Relaxed surfaces of N4HLi11 (P63mc)

Miller indices refer to the conventional cell with roughly a = 7.1 Å, c = 6.3 Å. A slab's termination, or an adsorbate's site, needn't be the most stable one. Unless it was free, the lattice is the bulk crystal's, which may come from another functional.

A (10-10) slab (4 H, 44 Li and 16 N atoms), relaxed in r2SCAN:
64
Lattice="6.3239 0 0 0 7.0925 0 0 0 26.3631" pbc="T T F"
Li 5.154 1.599 7.099
Li 5.154 5.494 7.099
H 4.223 3.546 7.183
N 4.873 3.546 7.992
N 4.838 0 8.118
Li 0.732 3.546 8.077
Li 0.575 0 8.182
Li 2.829 0 8.21
Li 3.368 2.134 8.617
Li 3.368 4.959 8.617
N 1.521 1.725 9.105
N 1.521 5.367 9.105
Li 5.779 1.625 9.278
Li 5.779 5.467 9.278
Li 1.715 3.546 9.983
Li 4.789 3.546 10.091
Li 1.522 0 10.193
Li 4.542 0 10.158
Li 2.869 1.696 11.057
Li 2.869 5.397 11.057
N 4.878 1.754 11.165
Li 0.538 2.024 11.213
Li 0.538 5.068 11.213
N 4.878 5.338 11.165
Li 6.013 0 11.971
N 1.745 0 12.14
N 1.635 3.546 12.094
H 2.668 3.546 12.174
Li 4.86 3.546 12.158
Li 3.7 0 12.451
Li 1.741 1.755 13.161
Li 4.903 1.791 13.202
Li 1.741 5.337 13.161
Li 4.903 5.301 13.202
Li 0.538 3.546 13.912
Li 1.698 0 14.205
H 5.829 0 14.189
N 4.907 3.546 14.223
N 4.797 0 14.27
Li 2.851 3.546 14.392
Li 3.7 1.522 15.15
Li 3.7 5.57 15.15
N 1.716 1.792 15.198
N 1.716 5.3 15.198
Li 6.031 1.85 15.306
Li 6.031 5.242 15.306
Li 1.38 3.546 16.205
Li 4.683 3.546 16.17
Li 1.627 0 16.272
Li 4.877 0 16.38
Li 2.617 1.921 17.085
Li 2.617 5.171 17.085
N 4.683 1.821 17.258
N 4.683 5.272 17.258
Li 0.206 1.412 17.746
Li 0.206 5.68 17.746
N 1.676 3.546 18.245
Li 3.737 3.546 18.181
Li 5.991 3.546 18.153
Li 3.894 0 18.286
N 1.711 0 18.371
H 1.062 0 19.181
Li 1.992 1.947 19.264
Li 1.992 5.145 19.264

A (10-10) slab (4 H, 44 Li and 16 N atoms), relaxed in r2SCAN with the first 24 atoms held:
64
Lattice="6.3239 0 0 0 7.0925 0 0 0 25.6165" pbc="T T F"
Li 2.718 1.61 11.04
Li 2.718 5.482 11.04
N 4.761 1.754 11.123
N 4.761 5.338 11.123
Li 0.416 2.021 11.277
Li 0.416 5.071 11.277
Li 5.879 0 11.97
N 1.599 0 12.136
N 1.497 3.546 12.158
H 2.532 3.546 12.158
Li 4.607 3.546 12.158
Li 3.578 0 12.444
Li 1.665 1.757 13.191
Li 4.827 1.789 13.172
Li 1.665 5.335 13.191
Li 4.827 5.303 13.172
Li 0.416 3.546 13.919
Li 1.445 0 14.205
N 4.659 0 14.205
H 5.694 0 14.205
N 4.761 3.546 14.227
Li 2.718 3.546 14.393
Li 3.578 1.525 15.086
Li 3.578 5.567 15.086
Li 4.955 1.476 6.901
Li 4.955 5.617 6.901
Li 1.917 2.024 7.055
Li 1.917 5.068 7.055
H 4.335 3.546 7.324
Li 0.491 0 8.06
Li 0.424 3.546 8.131
N 4.784 0 8.164
N 4.807 3.546 8.238
Li 2.797 0 8.339
N 1.556 1.692 8.929
Li 3.616 2.014 8.94
Li 3.616 5.078 8.94
N 1.556 5.401 8.929
Li 5.79 1.64 9.174
Li 5.79 5.453 9.174
Li 1.775 3.546 9.841
Li 1.358 0 10.151
Li 4.567 0 10.178
Li 4.826 3.546 10.168
N 1.6 1.817 15.102
N 1.6 5.275 15.102
Li 5.926 1.959 15.492
Li 5.926 5.134 15.492
Li 1.376 3.546 16.134
Li 4.343 3.546 16.219
Li 1.484 0 16.256
Li 4.859 0 16.402
N 4.635 1.825 17.247
N 4.635 5.267 17.247
Li 2.491 1.804 17.285
Li 2.491 5.289 17.285
Li 5.749 3.546 17.932
N 1.411 3.546 18.015
N 1.681 0 18.078
Li 0.217 1.46 18.077
Li 0.217 5.632 18.077
Li 3.779 0 18.282
Li 3.363 3.546 18.484
H 1.695 0 19.104

A (0001) slab (4 H, 44 Li and 16 N atoms), relaxed in r2SCAN with the first 25 atoms held:
64
Lattice="7.0925 0 0 -3.5463 6.1423 0 0 0 25.8469" pbc="T T F"
Li 0 0 11.155
Li 0 4.095 11.221
N 3.546 2.047 11.273
N 0 2.026 11.374
Li -1.757 3.08 11.441
Li 1.757 3.08 11.441
N -1.792 5.13 11.374
N 1.792 5.13 11.374
Li 0 6.124 11.441
H 3.546 2.047 12.307
Li 1.61 0.93 12.493
Li 5.482 0.93 12.493
Li 3.546 4.283 12.493
Li 0 2.334 13.354
Li -1.525 4.975 13.354
Li 1.525 4.975 13.354
Li 0 0 14.317
Li 3.546 2.047 14.382
N 0 4.095 14.434
N 1.754 1.013 14.536
N 5.338 1.013 14.536
N 3.546 4.117 14.536
Li 3.546 0.018 14.603
Li 1.789 3.062 14.603
Li 5.303 3.062 14.603
Li 0 1.922 7.168
Li -1.882 5.181 7.168
Li 1.882 5.181 7.168
N 0 4.095 7.594
Li 3.546 0.313 7.769
Li 2.044 2.915 7.769
Li 5.049 2.915 7.769
Li 0 0 8.346
N 1.708 0.986 8.311
N 5.385 0.986 8.311
N 3.546 4.17 8.311
H 0 4.095 8.638
Li 3.546 2.047 9.108
Li 0 2.075 9.335
Li -1.749 5.105 9.335
Li 1.749 5.105 9.335
Li 1.826 1.054 10.259
Li 5.266 1.054 10.259
Li 3.546 4.034 10.259
H 0 4.095 15.466
Li 0 1.893 15.641
Li -1.907 5.196 15.641
Li 1.907 5.196 15.641
Li 2.099 1.212 16.561
Li 4.994 1.212 16.561
Li 3.546 3.719 16.561
Li 0 0 17.105
Li 0 4.095 17.371
N 0 1.975 17.647
N -1.835 5.155 17.647
N 1.835 5.155 17.647
N 3.546 2.047 17.92
Li -1.68 3.125 18.086
Li 1.68 3.125 18.086
Li 0 6.035 18.086
Li 1.364 0.788 18.599
Li 5.728 0.788 18.599
Li 3.546 4.567 18.599
H 3.546 2.047 18.956

A (20-21) slab (8 H, 88 Li and 32 N atoms), relaxed in r2SCAN with the first 51 atoms held:
128
Lattice="7.0925 0 0 3.5463 14.0603 0 0 0 24.8636" pbc="T T F"
Li 5.156 10.41 10.338
Li 9.029 10.41 10.338
Li 1.757 5.688 10.415
Li 5.335 5.688 10.415
Li 7.093 12.706 10.44
Li 7.093 3.257 10.591
N 7.093 8.824 10.81
N 3.546 8.925 10.835
N 1.754 1.881 10.864
N 5.338 1.881 10.864
N 3.546 5.085 11.27
N 7.093 5.167 11.334
H 7.093 9.755 11.262
N 5.3 12.212 11.305
N 8.885 12.212 11.305
Li 2.021 3.729 11.59
Li 5.071 3.729 11.59
Li 7.093 1.241 11.679
H 3.546 6.016 11.722
Li 3.546 1.506 11.788
Li 5.303 8.524 11.813
Li 8.882 8.524 11.813
Li 7.093 7.083 11.922
Li 3.546 10.571 11.977
Li 7.093 11.621 12.168
Li 5.567 13.925 12.308
Li 8.618 13.925 12.308
Li 3.546 7.883 12.629
Li 3.546 12.848 12.555
Li 1.61 5.695 12.809
Li 5.482 5.695 12.809
Li 1.61 2.038 13.1
Li 5.482 2.038 13.1
Li 7.093 4.085 13.061
Li 3.546 4.334 13.202
Li 5.335 11.377 13.177
Li 8.85 11.377 13.177
Li 7.093 8.945 13.354
N 3.546 0.452 13.573
N 7.093 0.553 13.597
N 5.338 7.569 13.627
N 8.847 7.569 13.627
H 3.546 1.383 14.024
N 3.546 10.774 14.033
N 1.754 3.84 14.068
N 5.338 3.84 14.068
N 7.093 10.856 14.097
Li 7.093 6.929 14.442
Li 5.071 9.417 14.353
Li 9.114 9.417 14.353
H 3.546 11.704 14.485
Li 7.093 10.698 7.198
Li 3.546 1.676 7.412
H 7.093 3.107 7.421
Li 5.2 8.444 7.419
Li 8.985 8.444 7.419
Li 3.546 6.346 7.54
Li 3.546 11.061 7.479
Li 5.099 13.894 7.521
Li 9.086 13.894 7.521
Li 1.83 4.534 7.671
Li 5.262 4.534 7.671
Li 7.093 6.674 7.749
N 3.546 3.365 8.216
N 5.343 10.192 8.204
N 8.842 10.192 8.204
N 7.093 13.66 8.213
N 7.093 3.46 8.388
N 1.844 6.552 8.446
N 5.249 6.552 8.446
N 3.546 13.54 8.6
Li 5.417 12.082 8.744
Li 8.768 12.082 8.744
H 3.546 0.329 8.955
Li 1.773 2.821 9.032
Li 5.32 2.821 9.032
Li 3.546 9.568 8.992
Li 7.093 9.877 9.075
Li 7.093 1.437 9.157
Li 3.546 4.903 9.285
Li 7.093 5.225 9.254
Li 5.673 8.171 9.557
Li 8.512 8.171 9.557
Li 3.546 7.235 9.672
Li 3.546 2.315 9.945
Li 1.595 0.052 10.014
Li 5.497 0.052 10.014
Li 3.546 12.443 10.289
Li 7.093 2.369 14.612
Li 3.546 7.246 14.614
Li 5.125 13.978 14.571
Li 9.06 13.978 14.571
Li 7.093 12.717 14.76
Li 3.546 3.211 14.884
Li 2.051 5.5 15.131
Li 5.042 5.5 15.131
Li 7.093 4.459 15.471
Li 5.394 11.393 15.481
Li 8.791 11.393 15.481
Li 3.546 0.653 15.706
Li 7.093 9.966 15.825
Li 7.093 0.472 15.886
Li 1.77 2.884 15.928
Li 5.323 2.884 15.928
Li 5.619 7.784 15.911
Li 8.566 7.784 15.911
Li 3.546 10.04 15.925
N 7.093 6.37 16.364
N 5.366 13.157 16.446
N 8.819 13.157 16.446
N 7.093 2.247 16.584
N 3.546 5.895 16.606
N 3.546 2.27 16.664
N 5.296 9.583 16.729
N 8.889 9.583 16.729
Li 3.546 12.828 17.014
H 3.546 6.813 17.083
Li 7.093 13.183 17.234
Li 1.883 1.131 17.297
Li 5.21 1.131 17.297
Li 3.546 4.029 17.345
Li 1.53 5.927 17.401
Li 5.562 5.927 17.401
H 7.093 2.684 17.511
Li 7.093 8.724 17.582
Li 5.436 11.26 17.623
Li 8.749 11.26 17.623
Li 3.546 9.029 17.671

A (21-30) slab (10 H, 110 Li and 40 N atoms), relaxed in r2SCAN with the first 58 atoms held:
160
Lattice="6.3239 0 0 0 18.765 0 0 0 25.6748" pbc="T T F"
N 4.761 7.365 10.923
N 4.761 16.776 10.899
Li 2.718 16.939 10.867
Li 0.416 16.473 10.957
Li 3.578 5.174 11.073
Li 2.718 7.31 11.081
N 1.599 5.376 11.306
N 1.497 14.744 11.29
H 2.532 14.744 11.29
Li 4.607 14.744 11.29
Li 5.879 5.485 11.432
Li 4.827 3.345 11.694
Li 1.665 3.357 11.659
Li 1.665 12.715 11.68
Li 4.827 12.752 11.673
Li 2.718 1.217 11.921
N 4.761 1.326 12.047
Li 1.445 10.723 12.064
N 4.659 10.723 12.064
H 5.694 10.723 12.064
Li 0.416 1.528 12.28
Li 5.879 18.156 12.273
Li 3.578 8.994 12.396
N 1.599 18.102 12.43
Li 5.879 8.528 12.486
N 1.599 8.691 12.455
Li 3.578 18.001 12.721
Li 1.38 6.702 12.837
Li 4.541 6.702 12.837
Li 4.827 16.072 12.823
Li 1.665 16.096 12.851
Li 0.416 14.168 12.954
N 4.761 4.713 13.22
Li 2.718 4.876 13.189
N 4.761 14.067 13.245
Li 0.416 4.41 13.278
Li 3.578 11.876 13.395
Li 2.718 14.012 13.402
N 1.497 2.681 13.611
H 2.532 2.681 13.611
Li 4.607 2.681 13.611
N 1.599 12.078 13.628
Li 5.879 12.186 13.753
Li 1.665 0.652 14.002
Li 4.827 0.688 13.995
Li 4.827 10.047 14.016
Li 1.665 10.059 13.981
Li 2.718 7.919 14.243
N 4.761 8.028 14.369
Li 1.445 17.425 14.385
N 4.659 17.425 14.385
H 5.694 17.425 14.385
Li 5.879 6.093 14.594
Li 0.416 8.23 14.602
Li 3.578 15.695 14.718
N 1.599 6.039 14.751
Li 5.879 15.229 14.808
N 1.599 15.393 14.776
H 4.913 15.978 6.505
Li 2.851 6.092 6.775
Li 6.027 5.204 6.973
Li 4.608 8.55 7.107
Li 4.851 18.184 7.094
Li 3.076 14.831 7.248
N 4.806 16.147 7.515
N 4.621 6.562 7.55
Li 0.772 16.249 7.604
N 1.471 4.968 7.834
Li 5.895 14.226 7.757
Li 0.3 7.049 7.88
Li 4.811 2.377 8.05
Li 1.565 3.047 8.017
N 1.468 14.233 8.056
Li 1.365 12.325 8.225
Li 3.507 4.785 8.299
H 2.164 7.852 8.283
Li 4.541 11.836 8.255
Li 3.332 17.213 8.496
Li 0.424 0.484 8.609
N 4.724 0.591 8.601
Li 0.207 9.597 8.626
N 4.633 9.948 8.628
Li 2.688 9.967 8.685
Li 2.7 0.555 8.81
H 5.52 4.129 9.138
Li 4.08 7.904 9.064
N 1.576 8.142 9.077
Li 5.661 17.38 9.136
N 1.472 17.505 9.08
Li 4.664 15.299 9.28
Li 5.032 6.02 9.37
Li 1.81 6.122 9.35
Li 1.675 15.531 9.39
Li 2.811 13.409 9.491
N 4.695 3.909 9.718
N 4.791 13.276 9.713
Li 1.108 4.132 9.763
Li 0.429 13.705 9.879
N 1.523 1.996 9.96
Li 3.459 2.39 9.95
N 1.61 11.363 10.015
Li 5.947 11.487 9.981
Li 5.795 1.958 10.132
Li 3.596 11.319 10.342
Li 4.831 9.312 10.479
Li 1.677 9.401 10.541
Li 4.538 18.762 10.513
Li 1.339 0 10.578
Li 0.422 7.475 10.631
Li 3.584 5.929 15.044
Li 4.839 4.002 15.134
Li 4.501 13.403 15.097
Li 1.669 4.092 15.196
Li 1.376 13.407 15.162
Li 0.434 2.085 15.332
Li 2.633 11.445 15.543
Li 2.786 1.916 15.693
N 4.772 2.04 15.66
Li 0.297 11.014 15.724
N 4.685 11.408 15.714
Li 3.591 18.464 15.796
Li 4.27 9.272 15.912
N 1.629 0.128 15.961
N 1.533 9.495 15.957
Li 5.973 18.759 16.184
Li 4.972 7.282 16.325
Li 1.871 7.384 16.305
Li 4.837 16.637 16.285
Li 1.502 16.87 16.395
H 2.358 9.275 16.536
Li 2.499 14.789 16.539
N 4.738 5.262 16.598
Li 0.918 5.5 16.611
N 4.634 14.664 16.595
Li 5.862 12.848 16.865
Li 5.85 3.437 16.99
N 1.472 3.455 17.046
Li 3.369 3.807 17.049
N 1.562 12.812 17.074
Li 3.586 12.919 17.066
Li 0.17 14.955 17.178
Li 1.379 1.568 17.42
H 5.326 5.552 17.392
Li 0.345 8.618 17.376
Li 4.527 1.079 17.45
Li 1.649 11.027 17.625
N 4.63 17.936 17.619
Li 4.727 10.356 17.658
Li 3.462 6.354 17.795
N 4.633 8.435 17.841
Li 2.733 17.942 17.918
N 1.459 6.842 18.125
Li 3.933 15.92 18.07
N 1.644 16.021 18.16
Li 6.238 17.338 18.427
Li 1.447 4.854 18.568
Li 1.689 13.985 18.58
Li 2.865 8.2 18.702
Li 6.013 7.312 18.9
H 1.751 16.19 19.17
